Relaxed structures from a DFT study of atomic F adsorbed on GaN(0001), with three Cl for every four top Ga atoms

They can include metastable forms and reference structures, such as a clean host or a free molecule. Learned potentials proposed many of the starting structures, and made any amorphous part.

A slab (Cl9FGa48H9N48, net moment 1 μB), relaxed in r2SCAN+rVV10 with the first 57 atoms held:
115
Lattice="11.0056 0 0 -5.5028 9.5311 0 0 0 29" pbc="T T F"
H 1.829 0.009 5
H -0.906 1.589 5
H 1.829 3.167 5
H 7.332 3.187 5
H 4.597 4.766 5
H 7.332 6.345 5
H 1.829 6.364 5
H -0.906 7.943 5
H 1.829 9.522 5
N 7.339 0.003 6.02
N 4.586 1.589 5.954
N 10.085 1.589 6.02
N 1.836 3.18 6.02
N 7.339 3.174 6.02
N -0.917 4.766 5.954
N 4.582 4.766 6.02
N -3.667 6.357 6.02
N 1.836 6.351 6.02
N -0.921 7.943 6.02
N 4.586 7.943 5.954
N -3.667 9.528 6.02
Ga 3.708 0.068 6.603
Ga 0.917 1.589 6.639
Ga 6.341 1.589 6.603
Ga 3.708 3.109 6.603
Ga -1.795 3.245 6.603
Ga 0.838 4.766 6.603
Ga 6.42 4.766 6.639
Ga -1.795 6.286 6.603
Ga 3.708 6.422 6.603
Ga 0.917 7.943 6.639
Ga 6.341 7.943 6.603
Ga 3.708 9.463 6.603
N 3.668 0 8.56
N 9.171 0 8.56
N 0.917 1.589 8.56
N 6.42 1.589 8.56
N -1.834 3.177 8.56
N 3.668 3.177 8.56
N 0.917 4.766 8.56
N 6.42 4.766 8.56
N -1.834 6.354 8.56
N 3.668 6.354 8.56
N -4.586 7.943 8.56
N 0.917 7.943 8.56
Ga 1.834 0 9.198
Ga 7.337 0 9.198
Ga -0.917 1.589 9.198
Ga 4.586 1.589 9.198
Ga 1.834 3.177 9.198
Ga 7.337 3.177 9.198
Ga -0.917 4.766 9.198
Ga 4.586 4.766 9.198
Ga -3.668 6.354 9.198
Ga 1.834 6.354 9.198
Ga -0.917 7.943 9.198
Ga 4.586 7.943 9.198
N 7.33 0.006 11.126
N -0.906 1.574 11.141
N 4.579 1.571 11.138
N 7.349 3.205 11.119
N 4.589 4.733 11.141
N -0.91 4.766 11.143
N 1.845 6.363 11.133
N 7.319 6.38 11.149
N -0.916 7.918 11.139
N 1.835 0.014 11.159
N 1.832 3.184 11.156
N 4.578 7.942 11.151
Ga 6.426 1.617 11.731
Ga 9.155 0.002 11.792
Ga 0.917 1.603 11.828
Ga 3.665 3.144 11.804
Ga -1.82 3.167 11.775
Ga 0.923 4.788 11.798
Ga 6.425 4.78 11.785
Ga -1.853 6.336 11.802
Ga 3.682 6.329 11.765
Ga 0.919 7.946 11.774
Ga -4.603 7.974 11.821
Ga -1.825 9.501 11.794
N 6.44 1.661 13.641
N 9.112 0.007 13.743
N -1.813 3.158 13.692
N 0.946 4.833 13.745
N 6.428 4.79 13.724
N -1.887 6.313 13.748
N 3.708 6.281 13.705
N 0.929 7.957 13.708
N -1.803 9.456 13.742
N 0.918 1.635 13.786
N 3.677 3.092 13.781
N 6.361 8.019 13.794
Ga 7.264 0.049 14.338
Ga 7.379 3.212 14.332
Ga 4.615 4.697 14.343
Ga 1.857 0.046 14.44
Ga 4.645 1.492 14.366
Ga 10.077 1.599 14.436
Ga 1.83 3.225 14.418
Ga -0.905 4.753 14.395
Ga 1.878 6.413 14.381
Ga 7.291 6.394 14.422
Ga -0.896 7.859 14.408
Ga 4.496 7.94 14.378
F -0.66 4.022 16.003
Cl 5.883 0.558 16.217
Cl 3.011 7.511 16.228
Cl -0.457 6.971 16.38
Cl 2.465 0.539 16.478
Cl 10.056 1.008 16.523
Cl 7.525 3.396 16.51
Cl 2.008 3.946 16.541
Cl 4.727 4.193 16.549
Cl 6.923 6.729 16.532

A slab (Cl9FGa48H9N48, net moment 1 μB), relaxed in r2SCAN+rVV10 with the first 57 atoms held:
115
Lattice="11.0056 0 0 -5.5028 9.5311 0 0 0 29" pbc="T T F"
H 1.829 0.009 5
H -0.906 1.589 5
H 1.829 3.167 5
H 7.332 3.187 5
H 4.597 4.766 5
H 7.332 6.345 5
H 1.829 6.364 5
H -0.906 7.943 5
H 1.829 9.522 5
N 7.339 0.003 6.02
N 4.586 1.589 5.954
N 10.085 1.589 6.02
N 1.836 3.18 6.02
N 7.339 3.174 6.02
N -0.917 4.766 5.954
N 4.582 4.766 6.02
N -3.667 6.357 6.02
N 1.836 6.351 6.02
N -0.921 7.943 6.02
N 4.586 7.943 5.954
N -3.667 9.528 6.02
Ga 3.708 0.068 6.603
Ga 0.917 1.589 6.639
Ga 6.341 1.589 6.603
Ga 3.708 3.109 6.603
Ga -1.795 3.245 6.603
Ga 0.838 4.766 6.603
Ga 6.42 4.766 6.639
Ga -1.795 6.286 6.603
Ga 3.708 6.422 6.603
Ga 0.917 7.943 6.639
Ga 6.341 7.943 6.603
Ga 3.708 9.463 6.603
N 3.668 0 8.56
N 9.171 0 8.56
N 0.917 1.589 8.56
N 6.42 1.589 8.56
N -1.834 3.177 8.56
N 3.668 3.177 8.56
N 0.917 4.766 8.56
N 6.42 4.766 8.56
N -1.834 6.354 8.56
N 3.668 6.354 8.56
N -4.586 7.943 8.56
N 0.917 7.943 8.56
Ga 1.834 0 9.198
Ga 7.337 0 9.198
Ga -0.917 1.589 9.198
Ga 4.586 1.589 9.198
Ga 1.834 3.177 9.198
Ga 7.337 3.177 9.198
Ga -0.917 4.766 9.198
Ga 4.586 4.766 9.198
Ga -3.668 6.354 9.198
Ga 1.834 6.354 9.198
Ga -0.917 7.943 9.198
Ga 4.586 7.943 9.198
N 4.586 1.613 11.111
N 1.821 3.16 11.142
N 7.346 3.176 11.143
N 4.601 4.791 11.133
N 7.338 6.349 11.142
N -0.907 7.935 11.118
N -3.671 9.513 11.124
N 10.083 1.589 11.161
N -0.91 4.774 11.16
N 1.839 6.328 11.151
N 4.571 7.968 11.161
N 1.824 9.523 11.153
Ga 3.685 0.006 11.711
Ga 3.668 3.205 11.74
Ga 9.148 0.02 11.84
Ga 0.92 1.555 11.789
Ga 6.407 1.595 11.773
Ga -1.828 3.19 11.811
Ga 0.92 4.742 11.822
Ga 6.432 4.76 11.803
Ga -1.833 6.37 11.8
Ga 3.674 6.369 11.804
Ga 0.913 7.915 11.787
Ga 6.411 7.93 11.792
N 3.715 0.039 13.602
N 0.934 1.491 13.73
N 6.365 1.607 13.716
N 3.668 3.239 13.659
N 6.444 4.754 13.744
N -1.827 6.396 13.745
N 0.901 7.876 13.714
N 6.401 7.92 13.736
N 9.095 0.053 13.843
N -1.822 3.211 13.764
N 0.939 4.692 13.816
N 3.683 6.383 13.755
Ga 4.518 1.625 14.296
Ga -3.57 9.446 14.336
Ga -0.899 1.624 14.445
Ga 1.865 3.06 14.366
Ga 7.339 3.157 14.408
Ga -0.913 4.802 14.405
Ga 4.604 4.786 14.365
Ga 1.851 6.327 14.398
Ga -3.656 6.362 14.406
Ga -0.959 8.023 14.426
Ga 4.576 7.979 14.428
Ga 1.703 9.524 14.369
F -2.667 8.392 15.67
Cl 3.006 1.843 16.153
Cl 0.239 9.216 16.214
Cl -0.222 2.26 16.439
Cl 7.468 2.513 16.483
Cl 4.665 4.62 16.534
Cl -0.943 5.547 16.544
Cl 7.34 5.875 16.593
Cl 1.915 6.251 16.577
Cl 4.766 8.286 16.559

A slab (Cl9FGa48H9N48, net moment 1 μB), relaxed in r2SCAN+rVV10 with the first 57 atoms held:
115
Lattice="11.0056 0 0 -5.5028 9.5311 0 0 0 29" pbc="T T F"
H 1.829 0.009 5
H -0.906 1.589 5
H 1.829 3.167 5
H 7.332 3.187 5
H 4.597 4.766 5
H 7.332 6.345 5
H 1.829 6.364 5
H -0.906 7.943 5
H 1.829 9.522 5
N 7.339 0.003 6.02
N 4.586 1.589 5.954
N 10.085 1.589 6.02
N 1.836 3.18 6.02
N 7.339 3.174 6.02
N -0.917 4.766 5.954
N 4.582 4.766 6.02
N -3.667 6.357 6.02
N 1.836 6.351 6.02
N -0.921 7.943 6.02
N 4.586 7.943 5.954
N -3.667 9.528 6.02
Ga 3.708 0.068 6.603
Ga 0.917 1.589 6.639
Ga 6.341 1.589 6.603
Ga 3.708 3.109 6.603
Ga -1.795 3.245 6.603
Ga 0.838 4.766 6.603
Ga 6.42 4.766 6.639
Ga -1.795 6.286 6.603
Ga 3.708 6.422 6.603
Ga 0.917 7.943 6.639
Ga 6.341 7.943 6.603
Ga 3.708 9.463 6.603
N 3.668 0 8.56
N 9.171 0 8.56
N 0.917 1.589 8.56
N 6.42 1.589 8.56
N -1.834 3.177 8.56
N 3.668 3.177 8.56
N 0.917 4.766 8.56
N 6.42 4.766 8.56
N -1.834 6.354 8.56
N 3.668 6.354 8.56
N -4.586 7.943 8.56
N 0.917 7.943 8.56
Ga 1.834 0 9.198
Ga 7.337 0 9.198
Ga -0.917 1.589 9.198
Ga 4.586 1.589 9.198
Ga 1.834 3.177 9.198
Ga 7.337 3.177 9.198
Ga -0.917 4.766 9.198
Ga 4.586 4.766 9.198
Ga -3.668 6.354 9.198
Ga 1.834 6.354 9.198
Ga -0.917 7.943 9.198
Ga 4.586 7.943 9.198
N 1.828 0.005 11.145
N 7.33 0.003 11.127
N -0.914 1.604 11.137
N 4.589 4.75 11.136
N 7.331 6.349 11.145
N 1.827 6.351 11.127
N -0.939 7.943 11.128
N 4.589 7.943 11.137
N 4.601 1.587 11.153
N 1.84 3.173 11.154
N 7.343 3.181 11.154
N -0.902 4.768 11.152
Ga 9.167 0.016 11.736
Ga 3.665 6.338 11.736
Ga 0.895 7.943 11.738
Ga 3.666 0.008 11.797
Ga 0.912 1.592 11.809
Ga 6.433 1.591 11.816
Ga -1.827 3.192 11.819
Ga 3.676 3.163 11.819
Ga 0.931 4.763 11.816
Ga 6.415 4.762 11.809
Ga -1.836 6.346 11.798
Ga -4.58 7.943 11.78
N 0.868 7.943 13.647
N 3.647 0.01 13.734
N 9.165 0.014 13.672
N -1.855 6.344 13.734
N 3.662 6.34 13.671
N 0.901 1.59 13.751
N 6.472 1.566 13.785
N -1.81 3.203 13.766
N 3.692 3.152 13.766
N 0.969 4.788 13.784
N 6.404 4.764 13.751
N 6.391 7.942 13.758
Ga 4.53 7.942 14.186
Ga 1.843 6.426 14.328
Ga 1.843 9.458 14.329
Ga 1.826 0.012 14.388
Ga 4.61 1.562 14.45
Ga 10.077 1.597 14.408
Ga 1.855 3.165 14.434
Ga 7.358 3.189 14.434
Ga 4.574 4.758 14.408
Ga 7.33 6.341 14.388
Ga -0.949 7.943 14.357
Ga -0.892 4.792 14.451
F -0.731 7.945 16.096
Cl 2.476 7.942 16.124
Cl 9.752 1.236 16.51
Cl 4.252 5.121 16.51
Cl 4.938 1.351 16.56
Cl 1.855 2.841 16.576
Cl 7.361 3.517 16.576
Cl -0.557 5.009 16.56
Cl -3.672 6.542 16.585
Cl -3.681 9.34 16.584
